Relaxed structures from a DFT study of a regular Si-Si bond near the interface of SiO2 on Si(001) (model 3)

They can include metastable forms and reference structures, such as a clean host or a free molecule. Learned potentials proposed many of the starting structures, and made any amorphous part.

A reaction's end (H8O70Si133), relaxed in r2SCAN:
211
Lattice="10.8886 0 0 0 10.8886 0 0.5359 0.1607 30.0152" pbc="T T T"
O 2.827 8.2 0.14
O 8.331 2.712 0.235
Si 4.409 4.116 0.618
Si 1.672 7.109 0.597
Si 3.948 9.32 0.615
Si 1.298 1.286 0.7
Si 9.155 9.1 0.743
Si 7.261 1.566 0.756
Si 9.442 3.781 0.83
Si 7.466 7.381 0.765
Si 2.834 5.42 1.839
Si 5.592 8.218 1.936
Si 2.848 0.043 1.957
Si 5.689 2.779 2.039
Si 8.337 5.525 1.967
Si 0.109 8.214 1.965
Si 8.314 10.853 2.085
Si 0.06 2.623 2.163
Si 4.245 1.395 3.318
Si 1.504 4.094 3.311
Si 4.237 6.772 3.255
Si 1.476 9.578 3.339
Si 6.996 4.17 3.392
Si 9.733 6.798 3.373
Si 6.858 9.574 3.401
Si 9.646 1.276 3.509
Si 2.873 8.166 4.631
Si 2.876 2.75 4.683
Si 0.184 5.442 4.73
Si 5.576 5.48 4.715
Si 8.299 8.178 4.684
Si 5.553 0.053 4.756
Si 8.311 2.749 4.753
Si 0.165 10.861 4.806
Si 1.523 1.39 6.083
Si 6.935 1.403 6.105
Si 4.228 4.107 6.069
Si 9.701 4.089 6.094
Si 1.541 6.825 6.061
Si 6.949 6.834 6.076
Si 4.199 9.531 6.058
Si 9.654 9.509 6.1
Si 5.582 2.762 7.448
Si 2.888 5.472 7.444
Si 8.321 5.458 7.425
Si 0.152 8.161 7.427
Si 5.584 8.199 7.434
Si 2.862 10.901 7.431
Si 8.313 10.912 7.444
Si 0.165 2.735 7.46
Si 4.213 1.394 8.78
Si 9.678 1.377 8.822
Si 1.529 4.101 8.806
Si 6.962 4.109 8.804
Si 4.245 6.834 8.822
Si 9.686 6.811 8.789
Si 1.502 9.535 8.789
Si 6.943 9.564 8.802
Si 5.567 0.055 10.133
Si 11.055 5.463 10.145
Si 8.309 8.169 10.133
Si 8.31 2.747 10.181
Si 2.899 2.757 10.177
Si 5.623 5.47 10.173
Si 2.863 8.2 10.174
Si 11.052 10.893 10.162
Si 1.55 1.358 11.513
Si 6.885 1.41 11.527
Si 9.698 4.126 11.515
Si 1.538 6.78 11.53
Si 6.972 6.832 11.546
Si 9.676 9.514 11.487
Si 4.25 9.581 11.51
Si 4.261 4.132 11.551
Si 11.093 2.762 12.817
Si 11.012 8.117 12.845
Si 8.228 10.846 12.775
Si 2.982 5.533 12.937
Si 8.344 5.47 12.92
Si 5.54 8.165 12.859
Si 2.927 10.935 12.924
Si 5.59 2.804 12.976
Si 9.497 1.47 13.988
Si 1.54 9.441 14.127
Si 1.612 4.079 14.193
Si 6.915 9.503 14.21
Si 9.711 6.801 14.325
Si 4.243 1.433 14.374
Si 6.953 4.216 14.354
Si 4.103 7.105 14.37
Si 11 0.105 15.019
Si 8.367 2.757 15.58
Si 0.282 5.416 15.558
Si 5.686 5.821 15.589
Si 8.214 8.113 15.63
Si 5.672 10.921 15.608
Si 3.056 2.982 15.754
O 1.011 1.007 16.012
Si 2.353 8.664 16.187
H 10.339 10.133 16.208
Si 10.118 3.738 16.785
Si 4.224 4.643 16.847
Si 7.282 1.161 16.917
Si 1.768 6.552 16.99
Si 4.189 9.798 16.995
Si 9.175 9.556 17.1
Si 0.789 2.079 17.224
O 2.325 2.617 17.245
Si 6.882 7.041 17.27
O 3.036 5.619 17.434
O 1.324 9.376 17.365
O 8.361 10.905 17.468
H 1.496 10.283 17.633
H 3.624 10.897 17.846
O 5.013 3.992 18.116
H 9.723 4.126 18.147
O 6.701 1.935 18.23
O 0.937 6.888 18.356
Si 5.453 8.52 18.433
O 9.771 8.814 18.398
O 11.194 1.185 18.498
Si 6.264 3.349 18.89
O 7.534 4.359 18.945
O 9.48 6.306 19.116
Si 10.547 7.524 19.076
Si 7.902 5.933 19.173
O 6.134 9.733 19.34
O 4.762 7.513 19.549
Si 10.891 1.187 20.095
O 5.774 3.084 20.388
O 9.302 1.12 20.467
O 11.016 8.051 20.529
O 4.663 0.729 20.738
O 0.628 2.554 20.652
O 7.553 6.278 20.73
O 0.672 10.715 20.69
Si 5.675 10.358 20.773
O 3.201 2.872 21.032
Si 4.673 2.272 21.238
Si 4.519 7.65 21.154
O 1.558 4.921 21.377
Si 10.921 9.404 21.41
O 2.985 7.239 21.458
O 7.02 10.892 21.473
Si 8.594 0.238 21.649
Si 1.731 3.301 21.561
O 4.894 9.176 21.572
O 9.345 9.694 21.676
O 5.428 6.663 22.049
Si 6.917 6.068 22.204
Si 2.285 6.042 22.293
O 6.907 4.504 22.643
O 5.17 2.443 22.773
O 0.793 9.176 22.811
O 8.791 0.986 23.061
O 1.437 2.806 23.068
O 3.424 5.215 23.096
O 1.298 6.668 23.402
O 7.661 6.909 23.373
Si 6.148 3.436 23.606
H 1.877 3.23 23.813
Si 0.635 8.036 23.947
O 9.975 7.734 24.198
Si 8.097 1.191 24.502
O 7.175 2.521 24.45
Si 3.878 5.099 24.632
O 5.272 4.294 24.662
Si 8.561 7.183 24.689
O 7.213 10.761 24.891
O 2.689 4.217 25.302
O 4.044 6.557 25.298
O 1.303 8.54 25.312
O 8.742 5.785 25.505
O 9.303 1.43 25.551
O 7.941 8.321 25.672
O 5.432 8.819 25.703
H 2.785 10.543 25.779
Si 6.885 9.531 25.906
O 0.749 2.677 26.179
Si 4.536 7.645 26.397
Si 2.119 9.401 26.413
Si 2.027 3.559 26.619
Si 10.147 2.226 26.666
O 9.352 3.603 27.01
Si 8.98 5.185 26.991
O 3.24 8.382 27.034
O 3.138 2.614 27.31
O 5.317 4.143 27.408
O 6.935 10.173 27.401
O 5.394 6.823 27.51
O 1.102 9.96 27.544
O 1.646 4.769 27.609
O 5.387 1.439 27.727
O 10.2 6.028 27.679
O 7.613 5.383 27.823
O 10.349 1.181 27.895
Si 4.584 2.814 27.999
Si 6.028 5.445 28.087
Si 6.167 0.222 28.475
Si 0.588 5.533 28.557
Si 11.032 10.757 28.575
O 9.929 9.727 29.178
O 1.384 6.738 29.283
H 7.719 7.306 29.346
O 5.113 10.184 29.287
O 7.231 0.919 29.467
O 4.421 3.113 29.586
O 10.912 4.461 29.615
H 2.348 2.38 29.71
O 5.767 5.362 29.692
O 0.971 0.323 29.885

A reaction's end (H8O70Si133), relaxed in r2SCAN:
211
Lattice="10.8886 0 0 0 10.8886 0 0.5359 0.1607 30.0152" pbc="T T T"
O 2.815 8.188 0.141
O 8.324 2.701 0.235
Si 4.4 4.103 0.63
Si 1.66 7.097 0.596
Si 3.936 9.31 0.616
Si 1.29 1.282 0.71
Si 9.144 9.094 0.739
Si 7.252 1.559 0.762
Si 9.438 3.77 0.824
Si 7.455 7.374 0.76
Si 2.82 5.408 1.841
Si 5.581 8.207 1.934
Si 2.837 0.032 1.96
Si 5.681 2.769 2.049
Si 8.329 5.516 1.959
Si 0.096 8.205 1.962
Si 8.303 10.842 2.087
Si 0.048 2.616 2.169
Si 4.233 1.384 3.321
Si 1.492 4.085 3.316
Si 4.225 6.761 3.254
Si 1.461 9.567 3.338
Si 6.989 4.162 3.392
Si 9.719 6.788 3.369
Si 6.845 9.564 3.4
Si 9.634 1.264 3.511
Si 2.858 8.153 4.628
Si 2.861 2.738 4.685
Si 0.168 5.433 4.731
Si 5.563 5.469 4.714
Si 8.284 8.166 4.682
Si 5.538 0.04 4.757
Si 8.298 2.737 4.752
Si 0.15 10.846 4.808
Si 1.508 1.376 6.084
Si 6.92 1.393 6.103
Si 4.214 4.095 6.069
Si 9.686 4.075 6.092
Si 1.525 6.816 6.059
Si 6.934 6.824 6.075
Si 4.181 9.518 6.054
Si 9.635 9.495 6.103
Si 5.567 2.748 7.448
Si 8.303 5.443 7.421
Si 2.868 5.459 7.441
Si 0.136 8.146 7.43
Si 5.565 8.187 7.43
Si 2.846 10.885 7.432
Si 8.291 10.899 7.445
Si 0.145 2.718 7.459
Si 4.204 1.374 8.778
Si 9.657 1.362 8.822
Si 1.51 4.084 8.801
Si 6.949 4.096 8.803
Si 4.225 6.822 8.815
Si 9.671 6.785 8.787
Si 1.48 9.526 8.79
Si 6.915 9.552 8.802
Si 8.292 8.154 10.111
Si 5.549 10.933 10.149
Si 2.876 2.73 10.163
Si 8.294 2.734 10.184
Si 11.029 5.427 10.152
Si 5.6 5.456 10.166
Si 2.845 8.187 10.167
Si 11.026 10.88 10.166
Si 1.521 1.358 11.512
Si 6.88 1.402 11.537
Si 4.249 4.092 11.53
Si 9.679 4.091 11.541
Si 1.504 6.776 11.512
Si 6.964 6.816 11.524
Si 9.636 9.497 11.477
Si 4.192 9.589 11.518
Si 10.965 8.094 12.825
Si 5.58 8.22 12.808
Si 8.228 10.846 12.786
Si 11.064 2.714 12.857
Si 2.912 5.455 12.887
Si 8.324 5.457 12.915
Si 2.855 10.931 12.944
Si 5.566 2.78 12.981
Si 9.599 1.318 14.056
Si 1.436 9.442 14.126
Si 1.569 4.06 14.228
Si 4.279 6.894 14.207
Si 6.91 9.522 14.224
Si 6.968 4.168 14.342
Si 9.668 6.796 14.325
Si 4.211 1.413 14.377
Si 10.881 10.757 15.377
Si 8.381 2.682 15.522
Si 2.823 8.19 15.525
Si 11.106 5.4 15.59
Si 8.259 8.19 15.633
Si 5.613 10.893 15.634
Si 5.762 5.766 15.66
Si 3.051 2.976 15.762
O 1.047 0.899 16.098
Si 10.103 3.66 16.781
Si 7.265 1.155 16.906
Si 4.212 4.638 16.876
Si 1.788 6.579 16.894
Si 4.027 9.664 16.864
Si 9.394 9.763 16.888
Si 0.813 2.022 17.239
O 2.33 2.614 17.252
Si 6.897 7.156 17.258
O 3.008 5.622 17.434
H 3.141 10.711 17.424
O 8.349 10.918 17.432
H 9.687 4.037 18.145
O 6.731 2 18.198
O 4.988 4.013 18.165
O 1.067 7.209 18.224
O 9.981 8.999 18.221
Si 5.359 8.568 18.404
O 11.195 1.224 18.56
Si 6.287 3.394 18.888
O 7.526 4.452 18.921
O 9.538 6.437 18.948
Si 10.587 7.677 18.941
Si 7.955 6.022 19.129
O 5.97 9.844 19.263
O 4.856 7.484 19.547
O 2.878 9.407 19.647
H 2.309 8.633 19.718
H 2.351 10.141 19.986
Si 10.876 1.268 20.137
O 5.823 3.065 20.386
O 11.026 8.147 20.436
O 9.29 1.206 20.492
O 0.635 2.623 20.691
O 7.716 6.314 20.725
O 4.588 0.751 20.819
Si 5.622 10.395 20.751
O 0.644 10.794 20.767
O 3.232 2.951 21.021
Si 4.601 7.654 21.146
Si 4.688 2.314 21.249
O 1.584 4.975 21.403
Si 10.862 9.443 21.396
O 6.991 10.977 21.371
O 3.065 7.245 21.475
Si 8.553 0.28 21.615
Si 1.764 3.356 21.578
O 5.032 9.151 21.612
O 9.281 9.717 21.6
O 5.509 6.621 21.995
Si 7.014 6.078 22.173
Si 2.343 6.072 22.32
O 7.003 4.515 22.628
O 5.189 2.514 22.78
O 0.717 9.176 22.792
O 8.762 0.956 23.059
O 1.498 2.839 23.082
O 3.464 5.224 23.12
O 1.361 6.718 23.42
O 7.722 6.932 23.358
Si 6.205 3.479 23.599
H 1.969 3.235 23.823
Si 0.655 8.063 23.961
O 10.023 7.707 24.283
Si 8.094 1.188 24.506
O 7.201 2.536 24.451
O 5.352 4.359 24.66
Si 3.925 5.103 24.653
Si 8.577 7.184 24.707
O 7.195 10.774 24.91
O 2.758 4.184 25.316
O 4.039 6.56 25.329
O 1.361 8.634 25.278
O 9.318 1.416 25.538
O 8.71 5.78 25.519
O 7.945 8.333 25.669
O 5.432 8.817 25.721
Si 6.883 9.534 25.916
H 2.846 10.595 25.869
O 0.756 2.679 26.162
Si 4.538 7.647 26.422
Si 2.151 9.436 26.438
Si 2.037 3.551 26.617
Si 10.156 2.221 26.652
O 9.353 3.591 26.998
Si 8.965 5.169 26.997
O 3.243 8.385 27.057
O 3.117 2.597 27.343
O 5.286 4.14 27.417
O 6.935 10.167 27.415
O 5.399 6.821 27.53
O 1.637 4.775 27.584
O 1.102 9.957 27.557
O 5.381 1.433 27.729
O 10.183 6.016 27.686
O 7.601 5.347 27.838
O 10.357 1.183 27.887
Si 4.572 2.802 28.013
Si 6.017 5.432 28.099
Si 6.157 0.216 28.482
Si 0.58 5.52 28.55
Si 11.027 10.758 28.579
O 9.918 9.73 29.176
O 1.374 6.722 29.282
H 7.705 7.299 29.341
O 5.098 10.177 29.288
O 7.216 0.913 29.477
O 4.423 3.092 29.601
O 10.914 4.437 29.606
H 2.341 2.379 29.724
O 5.756 5.348 29.704
O 0.956 0.325 29.894

A reaction's end (H8O70Si133), relaxed in r2SCAN:
211
Lattice="10.8886 0 0 0 10.8886 0 0.5359 0.1607 30.0152" pbc="T T T"
O 2.831 8.202 0.135
O 8.337 2.714 0.231
Si 4.42 4.115 0.618
Si 1.676 7.11 0.59
Si 3.954 9.322 0.611
Si 1.305 1.299 0.7
Si 9.163 9.105 0.741
Si 7.269 1.568 0.756
Si 9.447 3.785 0.826
Si 7.471 7.387 0.762
Si 2.839 5.422 1.834
Si 5.597 8.223 1.935
Si 2.855 0.05 1.95
Si 5.698 2.782 2.042
Si 8.342 5.531 1.964
Si 0.116 8.217 1.962
Si 8.321 10.857 2.086
Si 0.064 2.631 2.163
Si 4.248 1.401 3.317
Si 1.508 4.102 3.311
Si 4.24 6.777 3.252
Si 1.482 9.585 3.332
Si 7.002 4.177 3.391
Si 9.736 6.805 3.372
Si 6.861 9.582 3.401
Si 9.65 1.284 3.509
Si 2.876 8.174 4.627
Si 2.879 2.758 4.682
Si 0.186 5.452 4.732
Si 5.579 5.487 4.712
Si 8.304 8.188 4.685
Si 5.555 0.061 4.758
Si 8.315 2.757 4.753
Si 0.173 10.868 4.799
Si 1.525 1.397 6.082
Si 6.937 1.415 6.106
Si 4.23 4.117 6.067
Si 9.701 4.098 6.097
Si 1.542 6.84 6.06
Si 6.951 6.843 6.073
Si 4.198 9.538 6.058
Si 9.661 9.523 6.097
Si 5.584 2.775 7.449
Si 2.887 5.485 7.44
Si 8.319 5.47 7.426
Si 0.155 8.177 7.43
Si 5.587 8.208 7.432
Si 2.86 10.909 7.435
Si 8.321 10.925 7.44
Si 0.164 2.739 7.459
Si 4.22 1.401 8.776
Si 9.676 1.39 8.83
Si 1.526 4.112 8.796
Si 6.961 4.122 8.811
Si 4.244 6.846 8.82
Si 9.685 6.826 8.785
Si 1.496 9.554 8.802
Si 6.953 9.572 8.793
Si 5.593 0.073 10.121
Si 11.045 5.468 10.134
Si 8.312 8.184 10.134
Si 2.89 2.761 10.162
Si 8.311 2.767 10.191
Si 5.614 5.483 10.181
Si 2.869 8.214 10.174
Si 11.036 10.905 10.183
Si 1.533 1.398 11.513
Si 6.901 1.42 11.538
Si 4.259 4.116 11.544
Si 9.691 4.152 11.527
Si 1.515 6.802 11.509
Si 6.978 6.84 11.547
Si 9.648 9.528 11.515
Si 4.256 9.62 11.488
Si 11.066 2.785 12.834
Si 11.007 8.129 12.843
Si 5.598 8.248 12.836
Si 8.238 10.89 12.825
Si 2.939 0.088 12.884
Si 2.916 5.484 12.895
Si 8.335 5.488 12.949
Si 5.591 2.799 12.982
Si 9.604 1.424 14.039
Si 1.56 9.496 14.039
Si 1.563 4.094 14.232
Si 4.278 6.919 14.226
Si 6.911 9.554 14.272
Si 4.226 1.45 14.381
Si 6.968 4.175 14.373
Si 9.692 6.831 14.35
H 9.787 9.702 14.846
Si 10.9 10.742 15.168
Si 2.795 8.204 15.529
Si 8.367 2.676 15.569
Si 11.082 5.397 15.611
Si 5.719 5.744 15.676
Si 8.25 8.188 15.684
Si 5.567 10.899 15.673
Si 3.036 3 15.758
O 0.988 0.989 15.951
Si 10.083 3.661 16.826
Si 7.217 1.136 16.942
Si 4.134 4.68 16.912
Si 1.701 6.629 16.915
Si 4.012 9.617 16.908
O 10.695 10.007 16.859
Si 0.806 2.024 17.177
O 2.328 2.589 17.245
Si 6.901 7.061 17.274
Si 9.125 9.534 17.289
O 2.93 5.677 17.471
O 8.283 10.9 17.546
H 11.143 10.525 17.569
H 3.121 10.552 17.657
O 6.615 1.98 18.204
O 4.915 4.047 18.201
H 9.693 4.001 18.202
O 0.884 7.326 18.165
Si 5.371 8.475 18.396
O 0.372 1.107 18.491
O 9.5 8.777 18.684
Si 6.205 3.38 18.9
O 7.488 4.376 18.933
O 9.564 6.198 19.084
Si 10.483 7.533 19.12
Si 7.943 5.926 19.164
O 5.989 9.75 19.258
O 4.736 7.466 19.539
Si 10.945 1.121 20.095
O 9.353 1.051 20.448
O 5.778 3.078 20.411
O 0.672 2.491 20.649
O 11.034 7.968 20.581
O 7.643 6.282 20.734
Si 5.662 10.323 20.744
O 0.712 10.633 20.674
O 4.679 0.713 20.796
O 3.223 2.848 21.087
Si 4.53 7.604 21.145
Si 4.7 2.259 21.279
O 1.568 4.885 21.385
Si 10.959 9.345 21.443
O 7.064 10.792 21.374
O 2.998 7.203 21.475
Si 8.616 0.188 21.627
Si 1.742 3.265 21.58
O 4.915 9.13 21.559
O 9.398 9.664 21.737
O 5.46 6.608 22.004
Si 6.963 6.057 22.19
Si 2.3 6.002 22.306
O 6.968 4.495 22.64
O 5.221 2.438 22.804
O 0.852 9.13 22.834
O 8.742 0.99 23.017
O 1.414 2.782 23.083
O 3.448 5.18 23.098
O 1.319 6.619 23.426
O 7.662 6.918 23.372
Si 6.199 3.446 23.619
H 1.857 3.198 23.831
Si 0.66 7.99 23.969
O 9.993 7.703 24.185
Si 8.116 1.189 24.489
O 7.217 2.536 24.48
Si 3.911 5.092 24.635
O 5.323 4.321 24.661
Si 8.572 7.177 24.686
O 7.231 10.764 24.891
O 2.735 4.203 25.314
O 4.058 6.561 25.285
O 1.306 8.486 25.347
O 9.355 1.412 25.502
O 8.736 5.777 25.498
O 7.971 8.328 25.666
O 5.458 8.813 25.697
H 2.775 10.512 25.749
Si 6.908 9.531 25.904
O 0.775 2.677 26.167
Si 4.561 7.64 26.39
Si 2.131 9.377 26.419
Si 10.172 2.214 26.637
Si 2.053 3.552 26.624
O 9.363 3.583 26.979
Si 8.99 5.166 26.979
O 3.271 8.378 27.037
O 3.149 2.598 27.323
O 5.324 4.133 27.406
O 6.954 10.169 27.4
O 5.421 6.81 27.494
O 1.666 4.763 27.611
O 1.125 9.949 27.553
O 5.404 1.431 27.723
O 10.215 6.009 27.657
O 7.63 5.356 27.825
O 10.363 1.168 27.866
Si 4.599 2.803 28.003
Si 6.044 5.432 28.083
Si 6.182 0.216 28.475
Si 0.598 5.528 28.549
Si 11.046 10.756 28.569
O 9.941 9.731 29.176
O 1.387 6.738 29.275
H 7.722 7.31 29.343
O 5.125 10.177 29.281
O 7.241 0.916 29.469
O 4.443 3.102 29.59
O 10.916 4.461 29.609
H 2.356 2.402 29.718
O 5.775 5.359 29.686
O 0.978 0.342 29.875

A reaction's end (H8O70Si133), relaxed in r2SCAN:
211
Lattice="10.8886 0 0 0 10.8886 0 0.5359 0.1607 30.0152" pbc="T T T"
O 2.815 8.189 0.141
O 8.323 2.702 0.235
Si 4.4 4.103 0.631
Si 1.659 7.098 0.596
Si 3.935 9.31 0.616
Si 1.29 1.283 0.71
Si 9.143 9.095 0.739
Si 7.251 1.56 0.763
Si 9.437 3.771 0.824
Si 7.455 7.374 0.76
Si 2.819 5.408 1.841
Si 5.58 8.207 1.933
Si 2.837 0.032 1.96
Si 5.681 2.769 2.05
Si 8.328 5.516 1.959
Si 0.096 8.205 1.962
Si 8.303 10.842 2.087
Si 0.048 2.615 2.169
Si 4.232 1.384 3.321
Si 1.491 4.085 3.316
Si 4.224 6.76 3.254
Si 1.461 9.566 3.338
Si 6.989 4.162 3.392
Si 9.719 6.788 3.369
Si 6.844 9.563 3.4
Si 9.633 1.264 3.511
Si 2.857 8.152 4.628
Si 2.861 2.738 4.685
Si 0.167 5.432 4.731
Si 5.563 5.468 4.714
Si 8.284 8.166 4.682
Si 5.538 0.04 4.757
Si 8.298 2.737 4.753
Si 0.15 10.846 4.808
Si 1.508 1.376 6.084
Si 6.92 1.392 6.103
Si 4.214 4.095 6.069
Si 9.686 4.075 6.093
Si 1.525 6.815 6.059
Si 6.934 6.823 6.075
Si 4.181 9.517 6.054
Si 9.635 9.495 6.103
Si 5.567 2.748 7.448
Si 8.303 5.442 7.421
Si 2.867 5.458 7.441
Si 0.135 8.145 7.43
Si 5.565 8.186 7.43
Si 2.846 10.885 7.432
Si 8.291 10.899 7.445
Si 0.145 2.717 7.459
Si 4.204 1.373 8.778
Si 9.657 1.362 8.822
Si 1.51 4.083 8.801
Si 6.949 4.095 8.803
Si 4.225 6.821 8.815
Si 9.671 6.785 8.787
Si 1.48 9.525 8.79
Si 6.915 9.551 8.802
Si 8.291 8.154 10.111
Si 5.549 10.932 10.149
Si 2.876 2.729 10.163
Si 8.293 2.734 10.184
Si 11.029 5.426 10.152
Si 5.6 5.456 10.166
Si 2.844 8.186 10.167
Si 11.027 10.879 10.166
Si 1.521 1.358 11.512
Si 6.879 1.401 11.537
Si 4.249 4.091 11.53
Si 9.679 4.09 11.541
Si 1.504 6.775 11.512
Si 6.964 6.815 11.524
Si 9.636 9.496 11.476
Si 4.192 9.589 11.518
Si 10.965 8.093 12.825
Si 5.58 8.219 12.808
Si 8.228 10.845 12.785
Si 11.064 2.714 12.857
Si 2.912 5.454 12.887
Si 8.324 5.457 12.915
Si 2.855 10.93 12.944
Si 5.566 2.779 12.981
Si 9.599 1.317 14.056
Si 1.436 9.441 14.126
Si 1.569 4.059 14.229
Si 4.279 6.892 14.206
Si 6.91 9.522 14.224
Si 6.968 4.167 14.342
Si 9.668 6.796 14.324
Si 4.211 1.412 14.378
Si 10.881 10.756 15.377
Si 8.381 2.681 15.521
Si 2.824 8.189 15.524
Si 11.106 5.399 15.591
Si 8.259 8.19 15.633
Si 5.612 10.892 15.635
Si 5.763 5.765 15.659
Si 3.051 2.976 15.762
O 1.047 0.897 16.099
Si 10.102 3.659 16.781
Si 7.265 1.154 16.906
Si 4.212 4.638 16.876
Si 1.789 6.578 16.894
Si 4.026 9.663 16.864
Si 9.394 9.762 16.887
Si 0.812 2.021 17.24
O 2.33 2.613 17.252
Si 6.896 7.155 17.258
O 3.008 5.622 17.434
H 3.137 10.708 17.421
O 8.349 10.917 17.431
H 9.686 4.037 18.144
O 6.731 2 18.198
O 4.988 4.013 18.164
O 1.07 7.212 18.224
O 9.981 8.998 18.22
Si 5.359 8.568 18.405
O 11.195 1.224 18.561
Si 6.287 3.394 18.887
O 7.526 4.452 18.92
O 9.539 6.436 18.946
Si 10.587 7.676 18.94
Si 7.956 6.022 19.127
O 5.971 9.844 19.264
O 4.854 7.485 19.547
H 2.309 8.64 19.683
O 2.885 9.412 19.66
H 2.348 10.141 19.996
Si 10.876 1.267 20.139
O 5.825 3.066 20.386
O 11.025 8.146 20.435
O 9.29 1.206 20.493
O 0.637 2.621 20.693
O 7.716 6.315 20.723
O 4.589 0.753 20.817
Si 5.622 10.396 20.752
O 0.644 10.792 20.766
O 3.233 2.953 21.022
Si 4.6 7.656 21.147
Si 4.689 2.315 21.249
O 1.583 4.974 21.406
Si 10.861 9.441 21.395
O 6.991 10.978 21.372
O 3.065 7.244 21.476
Si 8.553 0.279 21.615
Si 1.766 3.355 21.579
O 5.03 9.153 21.613
O 9.279 9.715 21.597
O 5.511 6.625 21.996
Si 7.015 6.081 22.172
Si 2.344 6.071 22.322
O 7.003 4.518 22.628
O 5.191 2.514 22.78
O 0.715 9.175 22.791
O 8.763 0.953 23.061
O 1.501 2.836 23.083
O 3.465 5.224 23.121
O 1.362 6.718 23.423
O 7.727 6.934 23.355
Si 6.206 3.481 23.598
H 1.971 3.233 23.824
Si 0.657 8.063 23.963
O 10.026 7.705 24.29
O 7.203 2.538 24.449
Si 8.095 1.189 24.507
O 5.353 4.359 24.661
Si 3.926 5.103 24.654
Si 8.577 7.185 24.708
O 7.193 10.776 24.911
O 2.758 4.184 25.317
O 4.041 6.56 25.329
O 1.365 8.638 25.276
O 9.318 1.416 25.538
O 8.705 5.78 25.519
O 7.943 8.335 25.667
O 5.43 8.819 25.722
Si 6.882 9.535 25.916
H 2.849 10.597 25.873
O 0.756 2.68 26.162
Si 4.539 7.647 26.423
Si 2.153 9.438 26.439
Si 2.037 3.552 26.617
Si 10.156 2.221 26.653
O 9.352 3.592 26.997
Si 8.964 5.17 26.997
O 3.242 8.384 27.058
O 3.117 2.598 27.344
O 5.286 4.141 27.418
O 6.934 10.167 27.415
O 5.401 6.822 27.53
O 1.636 4.776 27.584
O 1.102 9.958 27.557
O 5.381 1.433 27.729
O 10.182 6.016 27.684
O 7.601 5.346 27.841
O 10.357 1.184 27.888
Si 4.571 2.802 28.013
Si 6.017 5.432 28.1
Si 6.156 0.216 28.482
Si 0.579 5.52 28.55
Si 11.027 10.759 28.579
O 9.918 9.731 29.176
O 1.373 6.723 29.282
H 7.705 7.299 29.341
O 5.098 10.178 29.287
O 7.215 0.913 29.477
O 4.423 3.092 29.602
O 10.912 4.439 29.605
H 2.341 2.381 29.725
O 5.755 5.349 29.705
O 0.957 0.325 29.894
